Relaxed point defects in ZrSi (Cmcm)

Each is one defect in a periodic cell, named by the atoms that it adds and removes. Nearby atoms may have rearranged, and its site needn't be the most stable one. Unless it was free, the lattice is the bulk crystal's, which may come from another functional.

Au in place of one Si atom (AuSi23Zr24), relaxed in r2SCAN:
48
Lattice="0 -9.9453 0 5.6521 4.9726 -7.5214 5.6521 -4.9726 7.5214" pbc="T T T"
Zr 5.652 -3.585 -6.581
Au 5.652 -0.763 -6.581
Zr 5.652 -6.411 -4.709
Si 3.771 -4.198 -4.702
Si 7.534 -4.198 -4.702
Zr 3.721 -1.464 -4.652
Zr 7.583 -1.464 -4.652
Si 5.652 0.789 -4.692
Si 3.783 -5.748 -2.836
Si 7.522 -5.748 -2.836
Zr 5.652 -3.521 -2.821
Si 5.652 -0.775 -2.821
Zr 3.767 1.444 -2.823
Zr 7.537 1.444 -2.823
Zr 1.931 -6.436 -0.989
Zr 9.374 -6.436 -0.989
Si 1.882 -9.17 -0.939
Si 5.652 -9.171 -0.94
Si 9.423 -9.17 -0.939
Zr 5.652 -6.412 -0.935
Si 3.772 -4.203 -0.945
Si 7.533 -4.203 -0.945
Zr 3.769 -1.445 -0.934
Zr 7.536 -1.445 -0.934
Zr 3.77 -8.504 0.94
Zr 7.534 -8.504 0.94
Si 3.75 -5.751 0.94
Si 7.554 -5.751 0.94
Zr 1.927 -3.483 0.94
Zr 5.652 -3.531 0.94
Zr 9.378 -3.483 0.94
Si 1.887 -0.769 0.94
Si 5.652 -0.778 0.94
Si 9.418 -0.769 0.94
Zr 3.769 -11.39 2.814
Zr 7.536 -11.39 2.814
Si 5.652 -9.171 2.82
Zr 5.652 -6.412 2.815
Si 3.772 -4.203 2.825
Si 7.533 -4.203 2.825
Si 5.652 -10.72 4.701
Zr 3.767 -8.501 4.703
Zr 7.537 -8.501 4.703
Si 3.783 -5.748 4.716
Si 7.522 -5.748 4.716
Zr 5.652 -3.521 4.701
Si 5.652 -9.156 6.572
Zr 5.652 -6.411 6.59
